Relaxed surfaces of AsSeCu3Te3 (R3m)

Miller indices refer to the conventional cell with roughly a = 8.3 Å, c = 10.1 Å. A slab's termination, or an adsorbate's site, needn't be the most stable one. Unless it was free, the lattice is the bulk crystal's, which may come from another functional.

A (0001) slab with CO added as an adsorbate (3 As, 1 C, 9 Cu, 1 O, 3 Se and 9 Te atoms), relaxed in RPBE with the first 16 atoms held:
26
Lattice="8.4529 0 0 4.2265 7.3204 0 0 0 22.2785" pbc="T T F"
Te 2.104 1.215 5.916
Te 6.349 1.215 5.916
Te 4.226 4.891 5.916
Se 8.453 4.88 6.389
Cu 8.453 2.523 6.742
Cu 6.411 6.059 6.742
Cu 10.495 6.059 6.742
As 4.226 2.44 7.033
Te 8.453 2.524 9.377
Te 6.412 6.058 9.377
Te 10.493 6.058 9.377
Se 4.226 2.44 9.641
Cu 4.226 0.104 10.257
Cu 2.203 3.608 10.257
Cu 6.25 3.608 10.257
As 0 0 10.402
Te 4.226 0.042 12.916
Te 2.175 3.704 12.902
Te 6.278 3.704 12.902
Se 4.226 7.26 13.152
Cu 1.972 1.206 13.304
Cu 6.481 1.206 13.304
As 8.453 4.877 13.979
Cu 4.226 4.97 14.068
C 4.226 4.871 15.924
O 4.226 4.79 17.071

A (0001) slab (3 As, 9 Cu, 3 Se and 9 Te atoms), relaxed in RPBE with the first 16 atoms held:
24
Lattice="8.4529 0 0 4.2265 7.3204 0 0 0 22.2785" pbc="T T F"
Te 2.104 1.215 5.916
Te 6.349 1.215 5.916
Te 4.226 4.891 5.916
Se 8.453 4.88 6.389
Cu 8.453 2.523 6.742
Cu 6.411 6.059 6.742
Cu 10.495 6.059 6.742
As 4.226 2.44 7.033
Te 8.453 2.524 9.377
Te 6.412 6.058 9.377
Te 10.493 6.058 9.377
Se 4.226 2.44 9.641
Cu 4.226 0.104 10.257
Cu 2.203 3.608 10.257
Cu 6.25 3.608 10.257
As 0 0 10.402
Te 4.226 0.018 12.906
Te 2.13 3.652 12.906
Te 6.323 3.652 12.906
Se 8.453 0.003 13.394
Cu 2.017 1.165 13.418
Cu 6.436 1.165 13.418
Cu 4.226 4.996 13.418
As 8.453 4.879 14.013
